Relaxed structures from a DFT study of the gas-phase ligand exchange Al(N(CH3)2)3 + AlH3 → AlH(N(CH3)2)2 + AlH2(N(CH3)2)

They can include metastable forms and fragments. Learned potentials proposed many of the starting structures.

A free molecule (1 Al, 4 C, 13 H and 2 N atoms, singlet), relaxed in ωB97X-D3(BJ):
20
pbc="F F F"
Al 0.395 0.181 0.911
C -2.136 -0.422 -0.352
H -2.408 -1.454 -0.65
H -3.083 0.123 -0.168
H -1.644 0.059 -1.21
N -1.283 -0.397 0.819
C -1.955 -0.906 2.001
H -1.297 -0.841 2.882
H -2.875 -0.331 2.226
H -2.252 -1.967 1.882
C 2.643 1.221 -0.414
H 3.52 0.627 -0.737
H 2.616 2.135 -1.041
H 2.818 1.536 0.627
N 1.412 0.457 -0.519
C 1.175 -0.019 -1.867
H 0.295 -0.678 -1.904
H 1.008 0.812 -2.581
H 2.038 -0.602 -2.243
H 1.014 0.464 2.339

A free molecule (1 Al, 2 C, 8 H and 1 N atoms, singlet), relaxed in ωB97X-D3(BJ):
12
pbc="F F F"
Al 1.732 -0.183 -0.631
C -1.101 -0.11 -0.87
H -1.768 -0.93 -0.54
H -1.696 0.824 -0.851
H -0.816 -0.307 -1.915
N 0.077 -0.009 -0.028
C -0.251 0.252 1.362
H -0.88 -0.553 1.789
H -0.809 1.202 1.477
H 0.664 0.323 1.97
H 1.93 -0.464 -2.177
H 2.917 -0.046 0.412

The products' complex (2 Al, 6 C, 21 H and 3 N atoms, singlet), relaxed in ωB97X-D3(BJ):
32
pbc="F F F"
Al -0.276 0.759 0.214
C -3.094 0.923 -0.06
H -3.821 0.488 0.657
H -3.623 1.034 -1.028
H -2.84 1.934 0.297
N -1.901 0.11 -0.183
C -2.2 -1.225 -0.649
H -2.689 -1.22 -1.645
H -2.883 -1.764 0.039
H -1.285 -1.833 -0.741
C 1.559 0.382 2.361
H 2.138 1.157 1.84
H 0.904 0.886 3.092
H 2.27 -0.26 2.909
N 0.768 -0.409 1.401
C -0.006 -1.437 2.115
H -0.57 -2.053 1.405
H -0.723 -0.975 2.815
H 0.662 -2.1 2.692
C 1.984 1.574 -1.319
H 2.392 1.86 -0.339
H 1.461 2.452 -1.734
H 2.833 1.323 -1.978
N 1.066 0.428 -1.183
C 0.526 0.06 -2.501
H 1.34 -0.193 -3.202
H -0.057 0.89 -2.935
H -0.134 -0.812 -2.414
Al 1.817 -1.022 -0.122
H -0.219 2.271 0.71
H 3.379 -0.818 0.125
H 1.221 -2.409 -0.64

An intermediate (2 Al, 6 C, 21 H and 3 N atoms, singlet), relaxed in ωB97X-D3(BJ):
32
pbc="F F F"
Al -0.098 0.482 0.091
C 1.536 1.966 -1.755
H 2.509 1.54 -2.081
H 1.724 2.555 -0.843
H 1.214 2.673 -2.545
N 0.545 0.942 -1.512
C 0.274 0.139 -2.685
H 1.184 -0.372 -3.065
H -0.472 -0.644 -2.465
H -0.129 0.744 -3.522
C 2.029 -1.414 0.032
H 2.732 -2.065 0.58
H 1.629 -1.978 -0.828
H 2.587 -0.553 -0.359
N 0.938 -0.961 0.916
C 0.19 -2.113 1.442
H -0.596 -1.78 2.13
H -0.288 -2.678 0.624
H 0.86 -2.798 1.991
C -2.458 0.171 1.679
H -3.133 1.009 1.943
H -3.059 -0.76 1.735
H -1.693 0.122 2.471
N -1.855 0.365 0.379
C -2.836 0.604 -0.659
H -3.485 1.47 -0.419
H -2.342 0.821 -1.619
H -3.504 -0.269 -0.811
Al 1.521 0.361 2.206
H 3.067 0.695 2.086
H 0.65 1.538 1.276
H 0.761 0.186 3.588
